Relaxed structures from a DFT study of Y on Al's site in In3AlAs4 (P-43m)

They can include metastable forms and reference structures, such as a clean host or a free molecule. Learned potentials proposed many of the starting structures, and made any amorphous part.

A periodic cell (Al5As24In18Y), relaxed in r2SCAN+rVV10:
48
Lattice="-5.9727 -5.9727 5.9727 -5.9727 5.9727 5.9727 -5.9727 0 -11.9455" pbc="T T T"
As -7.372 1.391 -7.446
Y -11.952 -5.936 -5.96
In -8.895 -2.919 -5.965
Al -5.946 0.001 -6.006
In -8.906 2.92 -5.988
As -4.569 1.46 -4.587
As -7.354 -1.382 -4.535
As -10.519 1.433 -4.547
As -10.353 -4.374 -4.378
In -5.97 -2.981 -2.985
In -14.878 -0.017 -3.019
In -8.965 0.008 -3.001
In -3.046 0.01 -3.049
In -11.932 -2.912 -2.924
In -11.951 2.919 -2.923
As -7.407 1.439 -1.455
As -10.509 -1.366 -1.386
As -4.528 -1.439 -1.441
As -13.391 1.391 -1.378
As -10.499 4.525 -1.438
Al -5.971 0.007 -0.058
In -8.961 -2.962 -0.003
In -8.961 2.97 0
Al -11.953 0.005 0.058
As -13.396 -1.44 1.438
As -7.412 -1.368 1.381
As -4.528 1.39 1.378
As -7.422 4.524 1.438
As -10.514 1.436 1.452
In -5.985 -2.912 2.918
In -5.964 2.926 2.922
In -11.952 -2.977 2.979
In -14.873 0.01 3.05
In -8.953 0.008 2.995
In -3.038 -0.022 3.013
As -7.555 -4.382 4.375
As -4.421 4.394 4.414
As -10.563 -1.382 4.532
As -7.399 1.434 4.539
As -4.57 -1.441 4.567
As -13.349 1.458 4.587
In -9.022 -2.928 5.957
Al -11.973 -0.002 6.006
Al -5.976 0.005 5.972
In -9.02 2.915 5.979
As -7.38 -1.445 7.375
As -10.549 1.389 7.443
As -7.534 4.373 7.534

A periodic cell (Al5As24In18Y, charge +2), relaxed in r2SCAN+rVV10:
48
Lattice="-5.9727 -5.9727 5.9727 -5.9727 5.9727 5.9727 -5.9727 0 -11.9455" pbc="T T T"
As -7.417 1.374 -7.468
As -10.6 -1.501 -7.277
In -8.853 -3.052 -6.062
Al -5.989 -0.039 -6.026
Al -11.926 0.012 -5.9
In -8.811 2.992 -5.906
As -10.317 -5.013 -5.013
As -7.375 -1.479 -4.574
As -10.428 1.432 -4.57
As -4.615 1.433 -4.646
As -13.683 4.209 -4.173
In -3.127 0.036 -3.078
In -8.876 -0.001 -3.032
In -11.784 2.949 -2.951
In -12.049 -2.879 -2.877
In -14.852 0.078 -2.928
As -10.422 -1.432 -1.467
As -7.376 1.461 -1.461
As -4.513 -1.424 -1.402
As -13.198 1.403 -1.43
As -10.441 4.583 -1.446
As -16.249 -1.026 -0.966
Y -0.742 -0.064 -0.069
In -8.936 -3 0.008
Al -11.858 -0.036 0.024
Al -5.983 0.041 -0.043
In -8.944 2.976 -0.011
As -7.393 -1.365 1.365
As -10.457 1.426 1.438
As -4.511 1.431 1.44
As -13.214 -1.472 1.47
As -7.436 4.586 1.453
In -5.953 -2.886 2.896
In -14.83 -0.054 2.934
In -6.131 2.87 2.879
In -11.84 -3.009 3.024
In -8.9 0.014 2.997
In -11.888 2.99 2.975
In -3.154 -0.064 3.119
As -7.745 -4.179 4.219
As -10.568 -1.309 4.54
As -13.384 1.475 4.499
As -7.393 1.454 4.643
In -9.09 -2.852 5.964
Al -12.028 0.028 5.953
In -9.1 2.874 6.055
As -7.433 -1.428 7.405
As -10.606 1.323 7.471

A periodic cell (Al5As24In18Y, charge -2), relaxed in r2SCAN+rVV10:
48
Lattice="-5.9727 -5.9727 5.9727 -5.9727 5.9727 5.9727 -5.9727 0 -11.9455" pbc="T T T"
As -7.341 1.368 -7.49
As -10.439 4.46 -7.421
In -8.871 -2.795 -5.991
Al -5.887 0.05 -5.981
Al -11.922 0.065 -5.953
In -8.813 2.958 -6.021
Y -11.638 -5.626 -5.662
As -7.28 -1.325 -4.528
As -10.496 1.498 -4.534
As -13.391 4.446 -4.47
As -10.004 -4.003 -4.039
In -3.041 -0.021 -3.059
In -8.984 -0.02 -3.017
In -6.093 -3.045 -2.872
In -11.958 -2.808 -2.899
In -12.009 2.92 -2.847
As -4.556 -1.436 -1.438
As -7.398 1.423 -1.446
As -10.507 -1.319 -1.315
As -13.452 1.359 -1.332
As -10.508 4.453 -1.294
In -8.846 -3.022 -0.127
Al -5.952 0.027 -0.023
Al -11.926 0.055 0.119
In -8.893 2.961 0.067
As -10.458 -4.472 1.374
As -7.407 -1.383 1.382
As -4.52 1.442 1.403
As -7.345 4.56 1.443
As -13.261 -1.47 1.475
As -10.511 1.496 1.523
In -15.638 -0.697 2.321
In -6.031 -2.959 2.947
In -3.012 -0.058 2.95
In -11.877 -3.005 3.023
In -8.973 -0.014 2.994
In -5.938 2.979 2.99
As -7.497 -4.509 4.441
As -13.558 1.211 4.379
As -4.594 -1.396 4.529
As -7.408 1.442 4.54
As -10.545 -1.374 4.591
In -8.964 -2.952 5.926
Al -12.017 0.12 5.943
In -8.974 2.991 5.992
As -7.399 -1.386 7.37
As -10.533 1.438 7.418
In -8.985 -0.041 8.942

A periodic cell (Al5As24In18Y, charge -4), relaxed in r2SCAN+rVV10:
48
Lattice="-5.9727 -5.9727 5.9727 -5.9727 5.9727 5.9727 -5.9727 0 -11.9455" pbc="T T T"
As -7.298 1.375 -7.495
In -9.616 -3.636 -6.55
In -8.851 2.941 -6.055
Al -5.963 0.005 -5.866
Al -11.919 0.095 -5.945
Y -11.695 -5.441 -5.404
As -7.516 -1.517 -4.766
As -10.482 1.505 -4.508
As -9.709 -3.88 -3.873
In -8.894 -0.071 -3.097
In -6.187 -2.922 -2.967
In -14.821 -0.108 -2.953
In -3.037 -0.014 -3.035
In -11.851 -2.864 -2.914
In -11.934 3.046 -2.889
As -7.394 1.442 -1.472
As -4.603 -1.425 -1.437
As -13.269 1.371 -1.401
As -16.423 -1.377 -1.326
As -10.45 -1.305 -1.339
As -10.478 4.527 -1.25
In -8.86 -3.044 -0.137
Al -5.964 0.064 -0.014
Al -11.873 0.052 0.105
In -8.912 2.943 0.068
As -10.479 -4.466 1.41
As -13.27 -1.466 1.425
As -7.423 -1.378 1.353
As -4.538 1.489 1.429
As -7.345 4.532 1.463
As -10.518 1.513 1.558
In -15.572 -0.583 2.386
In -2.99 -0.021 2.944
In -11.879 -2.946 3.023
In -6.029 -2.892 2.996
In -8.934 0.021 2.99
In -5.88 3.058 3.09
As -7.456 -4.537 4.448
As -13.468 1.227 4.417
As -4.578 -1.291 4.528
As -10.511 -1.344 4.593
As -7.41 1.483 4.569
In -8.964 -2.992 5.88
Al -11.977 0.119 6.015
In -9.071 2.953 6.015
As -7.345 -1.471 7.33
As -7.465 4.446 7.422
As -10.521 1.396 7.529

A periodic cell (Al5As24In18Y, charge -4, atomic moments summing to 1 μB), relaxed in r2SCAN+rVV10:
48
Lattice="-5.9727 -5.9727 5.9727 -5.9727 5.9727 5.9727 -5.9727 0 -11.9455" pbc="T T T"
As -7.398 1.342 -7.377
In -9.145 -3.099 -6.135
Al -11.945 0.125 -5.97
In -8.86 3.004 -6.002
Al -5.941 0.003 -5.904
Y -11.504 -5.29 -5.485
As -7.432 -1.468 -4.662
As -10.481 1.491 -4.526
As -13.308 4.546 -4.547
As -9.697 -3.904 -3.708
In -12.097 -3.067 -3.112
In -9.011 -0.124 -3.046
In -3.013 -0.03 -3.028
In -6.148 -3.03 -2.938
In -14.946 -0.037 -2.925
In -11.99 2.971 -2.917
As -4.596 -1.45 -1.453
As -7.426 1.39 -1.488
As -10.628 -1.45 -1.442
As -13.335 1.357 -1.383
As -16.479 -1.402 -1.336
As -10.527 4.465 -1.279
In -8.912 -3.026 -0.178
Al -5.96 0.039 -0.032
In -8.889 2.955 0.044
Al -11.862 0.02 0.069
As -7.451 -1.386 1.337
As -10.458 -4.503 1.401
As -4.497 1.445 1.389
As -7.328 4.537 1.443
As -13.245 -1.451 1.463
As -10.498 1.488 1.509
In -15.584 -0.624 2.382
In -2.96 -0.053 2.942
In -11.885 -3.006 3.013
In -6.065 -2.925 2.951
In -8.965 -0.009 2.998
In -5.864 3.011 3.02
As -13.483 1.2 4.444
As -7.444 -4.534 4.456
As -4.638 -1.322 4.492
As -7.416 1.49 4.524
As -10.528 -1.398 4.591
In -8.905 -2.966 5.916
Al -11.95 0.105 5.998
In -8.967 3.031 6.025
As -7.427 -1.312 7.342
As -10.51 1.463 7.472

A periodic cell (Al5As24In18Y, charge -3, atomic moments summing to 0.5 μB), relaxed in r2SCAN+rVV10:
48
Lattice="-5.9727 -5.9727 5.9727 -5.9727 5.9727 5.9727 -5.9727 0 -11.9455" pbc="T T T"
As -7.373 1.336 -7.427
As -10.513 4.554 -7.307
In -8.884 -2.813 -6.006
Al -11.944 0.097 -5.957
In -8.822 2.989 -6.028
Al -5.886 0.055 -5.95
Y -11.588 -5.368 -5.504
As -7.294 -1.325 -4.533
As -10.484 1.497 -4.538
As -13.319 4.496 -4.508
As -9.721 -3.948 -3.854
In -12.04 -3.018 -3.101
In -9.021 -0.061 -3.006
In -3.027 -0.034 -3.046
In -6.106 -3.047 -2.886
In -12.011 2.92 -2.873
As -7.413 1.401 -1.455
As -10.629 -1.418 -1.425
As -4.567 -1.444 -1.43
As -13.44 1.366 -1.346
As -10.519 4.453 -1.293
In -8.893 -2.997 -0.164
Al -5.945 0.043 -0.012
Al -11.914 0.033 0.081
In -8.883 2.967 0.058
As -10.442 -4.47 1.396
As -7.444 -1.369 1.356
As -4.491 1.443 1.41
As -7.326 4.547 1.449
As -13.253 -1.464 1.479
As -10.51 1.492 1.498
In -15.622 -0.681 2.326
In -6.069 -2.941 2.926
In -2.981 -0.084 2.944
In -11.883 -3.012 3.03
In -8.995 -0.014 2.999
In -5.882 3.009 3.018
As -7.459 -4.535 4.44
As -13.523 1.211 4.427
As -4.619 -1.4 4.53
As -7.406 1.456 4.513
As -10.529 -1.405 4.607
In -8.899 -2.975 5.937
Al -11.976 0.108 5.971
In -8.934 3.019 6
As -7.432 -1.317 7.376
As -10.521 1.481 7.426
In -9.033 -0.03 8.988

A periodic cell (Al5As24In18Y, charge -3, atomic moments summing to 1.4 μB), relaxed in r2SCAN+rVV10:
48
Lattice="-5.9727 -5.9727 5.9727 -5.9727 5.9727 5.9727 -5.9727 0 -11.9455" pbc="T T T"
As -7.423 1.355 -7.345
In -9.146 -3.127 -6.204
In -8.95 2.991 -6.013
Al -5.933 0.018 -5.909
Y -11.41 -5.382 -5.382
As -7.448 -1.455 -4.704
As -13.349 4.554 -4.562
As -4.465 1.441 -4.544
As -10.494 1.458 -4.529
As -9.725 -3.755 -3.732
In -12.18 -3.086 -3.125
In -6.14 -2.987 -3.001
In -9 -0.124 -3.04
In -2.957 -0.018 -2.962
In -11.981 2.99 -2.997
In -5.946 2.95 -2.992
In -14.923 -0.027 -2.931
As -10.662 -1.451 -1.471
As -4.603 -1.447 -1.458
As -7.436 1.391 -1.48
As -16.494 -1.386 -1.366
As -13.297 1.383 -1.426
As -10.542 4.48 -1.352
In -8.986 -3.008 -0.162
Al -11.875 0.027 0.048
Al -5.969 0.032 -0.021
In -8.934 2.952 0.023
As -7.467 -1.406 1.332
As -13.293 -1.481 1.398
As -4.504 1.438 1.403
As -7.364 4.52 1.439
As -10.514 1.472 1.505
In -6.088 -2.947 2.949
In -15.038 -0.214 2.882
In -2.969 -0.051 2.967
In -8.96 -0.009 2.994
In -5.892 3 3.01
As -7.362 -4.561 4.542
As -10.538 -1.424 4.549
As -4.654 -1.343 4.48
As -13.381 1.275 4.538
As -7.417 1.477 4.528
In -8.928 -2.994 5.892
Al -11.907 0.026 6.031
Al -5.982 0.092 5.972
In -8.988 3.013 6
As -7.463 -1.329 7.316
As -10.512 1.454 7.471

A periodic cell (Al11As48In36Y), relaxed in r2SCAN+rVV10:
96
Lattice="5.9727 11.9455 5.9727 5.9727 5.9727 -11.9455 -5.9727 11.9455 -5.9727" pbc="T T T"
Y 0.008 17.905 -17.907
As 1.43 16.488 -13.378
Al 0.01 11.946 -11.943
In -2.988 14.927 -11.935
In 2.989 14.931 -11.949
Al 0.001 17.914 -11.948
In 2.986 20.91 -11.939
As 4.545 10.514 -10.516
As 1.436 13.373 -10.521
As -1.427 16.489 -10.519
As 4.549 16.481 -10.52
As 1.429 19.344 -10.52
As 4.546 22.47 -10.516
In 0.013 8.954 -8.963
In 2.987 11.944 -8.96
In 0.001 14.922 -8.969
In 5.974 14.925 -8.956
In 2.994 17.916 -8.969
In 5.97 20.905 -8.962
In 2.983 23.886 -8.954
In 5.978 9.02 -8.896
In 5.965 26.819 -8.901
As 4.544 7.4 -7.403
As 1.429 10.516 -7.401
As 7.407 10.563 -7.355
As -1.429 13.372 -7.404
As 4.54 13.37 -7.399
As 1.438 16.474 -7.423
As 7.406 16.483 -7.402
As 4.552 19.34 -7.407
As 1.426 22.458 -7.398
As 7.375 22.496 -7.422
As 4.527 25.286 -7.361
Al 0.002 5.975 -5.964
In 2.978 8.948 -5.974
Al -0.001 11.942 -5.974
In 2.987 14.929 -5.974
In 8.896 14.865 -5.964
In -2.921 14.992 -5.97
Al 0.029 17.915 -6.007
Al 5.979 17.913 -5.975
In 3.002 20.909 -5.983
In 8.908 20.958 -5.98
Al 5.939 11.942 -5.945
As 1.459 19.315 -4.592
As 4.59 22.445 -4.574
As 1.425 7.4 -4.538
As -1.431 10.516 -4.545
As 4.523 10.501 -4.536
As 7.353 13.341 -4.514
As 1.426 13.372 -4.545
As -1.381 16.536 -4.541
As 4.55 16.486 -4.549
As 7.41 19.341 -4.548
As -4.39 13.539 -4.392
As 10.356 16.327 -4.388
In 0.009 20.84 -3.05
In -2.988 5.982 -2.989
In 2.987 5.972 -2.988
In -0.003 8.958 -2.986
In 5.973 8.956 -2.988
In 2.978 11.943 -2.981
In 0.007 14.937 -2.988
In 5.963 14.937 -2.972
In -2.982 17.922 -2.984
In 2.993 17.913 -2.991
In 3.045 23.883 -3.043
In -2.934 11.954 -2.936
In 8.904 17.909 -2.929
As 1.584 22.303 -1.589
As 1.432 4.54 -1.431
As -1.426 7.397 -1.427
As 4.547 7.397 -1.434
As 1.427 10.508 -1.425
As -1.397 13.389 -1.398
As 4.54 13.367 -1.422
As 1.431 16.497 -1.428
As 7.372 16.473 -1.383
As 4.585 19.315 -1.448
As -1.426 19.351 -1.427
Al 0.002 5.966 0
In 2.99 8.952 -0.001
Al 0.002 11.934 0.001
Al 5.973 11.94 0.004
In 2.985 14.931 -0.004
Al 0.003 17.921 0.001
In 3.045 20.848 -0.01
As 1.428 7.395 1.427
As 4.544 10.511 1.43
As 1.401 13.382 1.401
As 7.399 13.369 1.436
As 4.524 16.524 1.4
As 1.429 19.355 1.427
In 2.94 11.948 2.938
In 5.967 14.986 2.932
As 4.403 13.52 4.401

A periodic cell (Al5As24In18Y), relaxed in HSE06:
48
Lattice="-5.9727 -5.9727 5.9727 -5.9727 5.9727 5.9727 -5.9727 0 -11.9455" pbc="T T T"
As -7.376 1.397 -7.442
Y -11.952 -5.942 -5.962
In -8.896 -2.92 -5.964
Al -5.948 0.006 -6.002
In -8.904 2.919 -5.981
As -4.564 1.46 -4.583
As -7.357 -1.384 -4.535
As -10.513 1.429 -4.542
As -10.343 -4.367 -4.367
In -3.044 0.003 -3.053
In -5.971 -2.978 -2.983
In -14.882 -0.016 -3.017
In -8.96 0.005 -2.996
In -11.935 -2.914 -2.925
In -11.945 2.919 -2.925
As -7.403 1.443 -1.455
As -10.51 -1.372 -1.389
As -4.53 -1.437 -1.442
As -13.39 1.398 -1.384
As -10.501 4.526 -1.435
Al -5.971 0.009 -0.052
In -8.96 -2.963 -0.003
In -8.961 2.969 -0.003
Al -11.952 0.009 0.053
As -13.391 -1.439 1.439
As -7.412 -1.373 1.386
As -4.529 1.399 1.382
As -7.42 4.522 1.432
As -10.516 1.442 1.452
In -5.983 -2.914 2.919
In -5.971 2.924 2.924
In -11.948 -2.977 2.979
In -14.874 0.003 3.05
In -8.959 0.004 2.993
In -3.039 -0.019 3.015
As -7.569 -4.371 4.363
As -4.407 4.376 4.403
As -10.562 -1.386 4.534
As -7.405 1.429 4.537
As -4.565 -1.439 4.565
As -13.354 1.459 4.581
In -9.021 -2.924 5.956
Al -11.973 0.003 6.002
Al -5.975 0.006 5.972
In -9.02 2.915 5.973
As -7.384 -1.439 7.379
As -10.545 1.395 7.439
As -7.55 4.361 7.549

A periodic cell (Al5As24In18Y, charge +2), relaxed in HSE06:
48
Lattice="-5.9727 -5.9727 5.9727 -5.9727 5.9727 5.9727 -5.9727 0 -11.9455" pbc="T T T"
As -7.721 -1.746 -10.165
As -7.421 1.37 -7.453
As -10.591 -1.501 -7.288
In -8.853 -3.047 -6.068
Al -5.969 -0.036 -6.017
Al -11.916 0.018 -5.913
In -8.798 2.984 -5.879
As -10.258 -5.073 -5.067
As -7.388 -1.471 -4.578
As -4.594 1.437 -4.637
As -10.441 1.451 -4.564
In -3.126 0.03 -3.067
In -8.889 0.007 -3.04
In -11.805 2.97 -2.957
In -14.839 0.118 -2.95
In -12.14 -2.77 -2.775
As -7.382 1.448 -1.458
As -10.439 4.584 -1.459
As -10.409 -1.409 -1.441
As -4.528 -1.435 -1.422
As -13.193 1.421 -1.435
As -16.159 -1.002 -0.954
Y -0.663 -0.114 -0.09
In -8.925 -3.006 0.002
Al -11.859 -0.018 0.035
Al -5.982 0.021 -0.042
In -8.949 2.977 -0.029
As -7.403 -1.374 1.376
As -10.456 1.443 1.443
As -4.516 1.424 1.434
As -7.449 4.589 1.443
As -13.193 -1.485 1.484
In -6.206 2.805 2.816
In -5.977 -2.893 2.919
In -14.814 -0.072 2.932
In -11.837 -3.027 3.033
In -8.926 0.005 2.992
In -11.91 2.989 2.965
In -3.153 -0.051 3.113
As -7.727 -4.217 4.261
As -10.562 -1.328 4.542
As -13.385 1.464 4.494
As -7.419 1.449 4.644
In -9.089 -2.863 5.971
Al -12.015 0.027 5.954
In -9.12 2.887 6.044
As -7.441 -1.41 7.394
As -10.613 1.342 7.478

A periodic cell (Al5As24In18Y, charge -2), relaxed in HSE06:
48
Lattice="-5.9727 -5.9727 5.9727 -5.9727 5.9727 5.9727 -5.9727 0 -11.9455" pbc="T T T"
As -7.34 1.381 -7.471
As -10.406 4.429 -7.466
In -8.857 -2.791 -5.988
Al -5.893 0.047 -5.963
In -8.819 2.964 -6
Al -11.914 0.06 -5.948
Y -11.673 -5.732 -5.711
As -7.287 -1.335 -4.506
As -10.487 1.498 -4.522
As -13.43 4.424 -4.448
As -10.097 -4.055 -4.144
In -8.976 -0.012 -3.003
In -3.029 -0.006 -3.037
In -6.085 -3.052 -2.874
In -11.951 -2.814 -2.893
In -11.981 2.945 -2.855
As -4.553 -1.443 -1.442
As -7.398 1.436 -1.441
As -10.487 -1.337 -1.324
As -13.433 1.38 -1.345
As -10.497 4.468 -1.287
In -8.847 -3.031 -0.113
Al -5.954 0.021 -0.026
Al -11.918 0.048 0.1
In -8.898 2.966 0.077
As -10.458 -4.471 1.396
As -7.412 -1.386 1.385
As -4.514 1.438 1.395
As -13.254 -1.465 1.473
As -10.506 1.489 1.519
As -7.353 4.565 1.451
In -15.634 -0.707 2.32
In -11.875 -2.994 3.03
In -6.018 -2.936 2.954
In -8.967 -0.009 2.999
In -3.003 -0.027 2.966
In -5.941 2.967 2.968
As -7.5 -4.472 4.448
As -13.575 1.219 4.363
As -4.572 -1.387 4.531
As -7.406 1.446 4.54
As -10.544 -1.364 4.593
In -8.969 -2.929 5.943
Al -12.036 0.13 5.933
In -8.995 2.975 5.993
As -7.393 -1.381 7.384
As -10.551 1.436 7.425
In -8.963 -0.013 8.944

A periodic cell (Al5As24In18Y, charge -4), relaxed in HSE06:
48
Lattice="-5.9727 -5.9727 5.9727 -5.9727 5.9727 5.9727 -5.9727 0 -11.9455" pbc="T T T"
As -7.308 1.382 -7.455
In -9.611 -3.614 -6.554
In -8.856 2.952 -6.025
Al -5.964 -0.006 -5.853
Al -11.927 0.09 -5.94
Y -11.646 -5.52 -5.504
As -7.502 -1.528 -4.745
As -10.48 1.497 -4.504
As -9.774 -3.916 -3.905
In -8.891 -0.083 -3.094
In -6.178 -2.935 -2.965
In -3.031 0.007 -3.022
In -11.881 -2.876 -2.914
In -14.836 -0.071 -2.927
In -11.93 3.043 -2.899
As -7.404 1.446 -1.467
As -16.416 -1.434 -1.378
As -4.591 -1.427 -1.449
As -10.446 -1.329 -1.353
As -13.26 1.382 -1.389
As -10.486 4.525 -1.253
In -8.845 -3.034 -0.129
Al -5.966 0.053 -0.024
Al -11.855 0.043 0.094
In -8.911 2.963 0.072
As -10.467 -4.465 1.399
As -13.263 -1.456 1.434
As -7.412 -1.381 1.373
As -4.529 1.477 1.41
As -7.348 4.555 1.468
As -10.511 1.513 1.554
In -15.589 -0.61 2.376
In -11.879 -2.958 3.019
In -6.006 -2.907 3.011
In -8.933 0.021 2.996
In -2.981 0.002 2.964
In -5.896 3.022 3.051
As -13.463 1.243 4.421
As -7.472 -4.505 4.458
As -4.581 -1.278 4.525
As -10.525 -1.34 4.589
As -7.42 1.493 4.577
In -8.967 -2.959 5.899
Al -11.978 0.14 6.006
In -9.062 2.977 6.022
As -7.366 -1.445 7.356
As -7.469 4.462 7.443
As -10.512 1.401 7.524

A periodic cell (Al5As24In18Y, charge -3, net moment 1 μB), relaxed in HSE06:
48
Lattice="-5.9727 -5.9727 5.9727 -5.9727 5.9727 5.9727 -5.9727 0 -11.9455" pbc="T T T"
As -7.375 1.339 -7.416
As -10.512 4.545 -7.324
In -8.885 -2.809 -6.009
Al -11.944 0.092 -5.954
In -8.834 2.995 -6.025
Al -5.891 0.049 -5.939
Y -11.591 -5.401 -5.503
As -7.299 -1.338 -4.523
As -10.484 1.502 -4.539
As -13.329 4.491 -4.505
As -9.75 -3.954 -3.882
In -12.056 -3.034 -3.115
In -9.024 -0.061 -3.003
In -3.011 -0.014 -3.035
In -6.105 -3.053 -2.878
In -12.005 2.93 -2.881
As -7.417 1.41 -1.454
As -10.621 -1.436 -1.435
As -4.552 -1.443 -1.438
As -13.43 1.377 -1.34
As -10.519 4.459 -1.295
In -8.886 -2.996 -0.164
Al -5.945 0.039 -0.019
Al -11.906 0.022 0.072
In -8.895 2.968 0.063
As -10.435 -4.47 1.394
As -7.439 -1.366 1.364
As -4.493 1.442 1.409
As -7.336 4.555 1.446
As -13.253 -1.467 1.473
As -10.514 1.484 1.506
In -15.62 -0.682 2.321
In -6.058 -2.939 2.927
In -2.972 -0.074 2.948
In -11.879 -3.008 3.028
In -8.987 -0.01 3.009
In -5.889 3.011 3.006
As -7.439 -4.526 4.449
As -13.53 1.212 4.422
As -4.614 -1.392 4.525
As -7.402 1.467 4.52
As -10.533 -1.398 4.611
In -8.899 -2.977 5.937
Al -11.985 0.12 5.967
In -8.942 3.013 6.009
As -7.44 -1.317 7.373
As -10.52 1.467 7.435
In -9.018 -0.023 8.999

A periodic cell (Al5As24In18Y), relaxed in DD-RSH-CAM:
48
Lattice="-5.9727 -5.9727 5.9727 -5.9727 5.9727 5.9727 -5.9727 0 -11.9455" pbc="T T T"
As -7.373 1.394 -7.441
Y -11.952 -5.94 -5.961
In -8.895 -2.919 -5.965
Al -5.947 0.006 -6.003
In -8.904 2.918 -5.982
As -4.567 1.458 -4.586
As -7.353 -1.381 -4.538
As -10.517 1.427 -4.545
As -10.347 -4.371 -4.372
In -3.044 0.002 -3.052
In -5.971 -2.978 -2.983
In -14.881 -0.016 -3.017
In -8.961 0.004 -2.997
In -11.935 -2.914 -2.925
In -11.945 2.919 -2.924
As -7.401 1.441 -1.453
As -10.513 -1.368 -1.386
As -4.532 -1.434 -1.439
As -13.388 1.394 -1.38
As -10.503 4.529 -1.433
Al -5.971 0.01 -0.054
In -8.96 -2.963 -0.003
In -8.961 2.969 -0.003
Al -11.952 0.008 0.055
As -13.389 -1.437 1.436
As -7.408 -1.369 1.382
As -4.531 1.395 1.378
As -7.418 4.525 1.43
As -10.518 1.439 1.45
In -5.982 -2.913 2.919
In -5.971 2.924 2.924
In -11.948 -2.977 2.979
In -14.874 0.003 3.049
In -8.958 0.003 2.994
In -3.039 -0.019 3.014
As -7.564 -4.375 4.367
As -4.412 4.381 4.408
As -10.565 -1.382 4.537
As -7.401 1.428 4.54
As -4.568 -1.436 4.568
As -13.351 1.456 4.585
In -9.021 -2.924 5.957
Al -11.974 0.002 6.003
Al -5.975 0.006 5.972
In -9.02 2.915 5.973
As -7.381 -1.437 7.375
As -10.548 1.391 7.438
As -7.545 4.365 7.544

A periodic cell (Al5As24In18Y, charge +2), relaxed in DD-RSH-CAM:
48
Lattice="-5.9727 -5.9727 5.9727 -5.9727 5.9727 5.9727 -5.9727 0 -11.9455" pbc="T T T"
As -7.712 -1.756 -10.153
As -7.413 1.369 -7.467
As -10.601 -1.501 -7.273
In -8.857 -3.053 -6.062
Al -5.985 -0.039 -6.024
Al -11.923 0.015 -5.902
In -8.81 2.99 -5.907
As -10.321 -5.024 -5.024
As -7.377 -1.478 -4.577
As -10.431 1.437 -4.572
As -4.613 1.435 -4.649
In -3.128 0.034 -3.078
In -8.879 0 -3.034
In -11.788 2.955 -2.953
In -12.06 -2.866 -2.866
In -14.85 0.081 -2.933
As -10.421 -1.428 -1.463
As -7.377 1.456 -1.456
As -4.515 -1.421 -1.402
As -13.198 1.404 -1.43
As -10.441 4.586 -1.445
As -16.241 -1.02 -0.961
Y -0.728 -0.077 -0.072
In -8.932 -3 0.005
Al -11.86 -0.035 0.024
Al -5.981 0.039 -0.04
In -8.943 2.978 -0.011
As -7.393 -1.365 1.367
As -10.459 1.424 1.436
As -4.511 1.43 1.439
As -13.212 -1.473 1.47
As -7.432 4.59 1.453
In -5.953 -2.889 2.902
In -14.832 -0.055 2.931
In -6.135 2.866 2.877
In -11.84 -3.013 3.026
In -8.902 0.016 2.997
In -11.889 2.991 2.972
In -3.157 -0.06 3.12
As -7.738 -4.191 4.231
As -10.568 -1.309 4.54
As -13.383 1.471 4.495
As -7.394 1.457 4.649
In -9.09 -2.852 5.967
Al -12.027 0.029 5.951
In -9.108 2.874 6.053
As -7.429 -1.424 7.399
As -10.611 1.318 7.473

A periodic cell (Al5As24In18Y, charge -2), relaxed in DD-RSH-CAM:
48
Lattice="-5.9727 -5.9727 5.9727 -5.9727 5.9727 5.9727 -5.9727 0 -11.9455" pbc="T T T"
As -7.342 1.367 -7.484
As -10.439 4.461 -7.417
In -8.866 -2.795 -5.993
Al -5.89 0.052 -5.972
In -8.813 2.964 -6.014
Al -11.916 0.064 -5.95
Y -11.65 -5.639 -5.677
As -7.28 -1.329 -4.522
As -10.495 1.504 -4.533
As -13.385 4.45 -4.474
As -10.026 -4.026 -4.065
In -3.04 -0.021 -3.054
In -8.986 -0.019 -3.017
In -6.097 -3.053 -2.871
In -11.958 -2.812 -2.896
In -12 2.931 -2.848
As -4.562 -1.44 -1.438
As -7.398 1.418 -1.444
As -10.502 -1.326 -1.317
As -13.447 1.36 -1.337
As -10.505 4.461 -1.284
In -8.844 -3.03 -0.131
Al -5.952 0.025 -0.021
Al -11.921 0.056 0.111
In -8.889 2.961 0.071
As -10.459 -4.469 1.38
As -7.411 -1.386 1.378
As -4.52 1.441 1.4
As -7.34 4.566 1.443
As -13.253 -1.463 1.475
As -10.51 1.495 1.52
In -15.631 -0.704 2.328
In -6.028 -2.952 2.949
In -3.007 -0.052 2.949
In -11.876 -3.004 3.03
In -8.971 -0.013 2.996
In -5.937 2.978 2.987
As -7.497 -4.506 4.445
As -13.575 1.195 4.361
As -4.588 -1.392 4.53
As -7.405 1.442 4.544
As -10.547 -1.368 4.596
In -8.964 -2.946 5.932
Al -12.028 0.128 5.933
In -8.977 2.991 5.993
As -7.395 -1.382 7.373
As -10.542 1.436 7.413
In -8.984 -0.035 8.944

A periodic cell (Al5As24In18Y, charge -4), relaxed in DD-RSH-CAM:
48
Lattice="-5.9727 -5.9727 5.9727 -5.9727 5.9727 5.9727 -5.9727 0 -11.9455" pbc="T T T"
As -7.3 1.374 -7.477
In -9.609 -3.624 -6.551
In -8.856 2.951 -6.049
Al -5.968 -0.002 -5.858
Al -11.923 0.095 -5.94
Y -11.68 -5.463 -5.431
As -7.518 -1.537 -4.78
As -10.479 1.502 -4.507
As -9.732 -3.893 -3.884
In -8.887 -0.087 -3.104
In -6.202 -2.926 -2.964
In -3.033 -0.001 -3.03
In -11.866 -2.864 -2.912
In -14.826 -0.097 -2.936
In -11.933 3.053 -2.896
As -7.403 1.441 -1.469
As -4.598 -1.428 -1.447
As -13.258 1.376 -1.393
As -16.433 -1.379 -1.33
As -10.444 -1.314 -1.342
As -10.482 4.53 -1.245
In -8.843 -3.047 -0.144
Al -5.964 0.058 -0.024
Al -11.862 0.048 0.102
In -8.911 2.951 0.077
As -10.473 -4.464 1.393
As -13.262 -1.463 1.428
As -7.415 -1.377 1.358
As -4.538 1.483 1.416
As -7.341 4.546 1.469
As -10.527 1.518 1.564
In -15.573 -0.593 2.386
In -2.985 -0.014 2.947
In -11.874 -2.954 3.025
In -6.02 -2.9 3.006
In -8.934 0.022 2.993
In -5.88 3.048 3.082
As -13.473 1.211 4.403
As -7.446 -4.539 4.459
As -4.58 -1.282 4.532
As -10.524 -1.333 4.598
As -7.413 1.49 4.576
In -8.965 -2.985 5.878
Al -11.985 0.135 6.012
In -9.072 2.96 6.02
As -7.356 -1.46 7.333
As -7.46 4.459 7.416
As -10.52 1.387 7.534
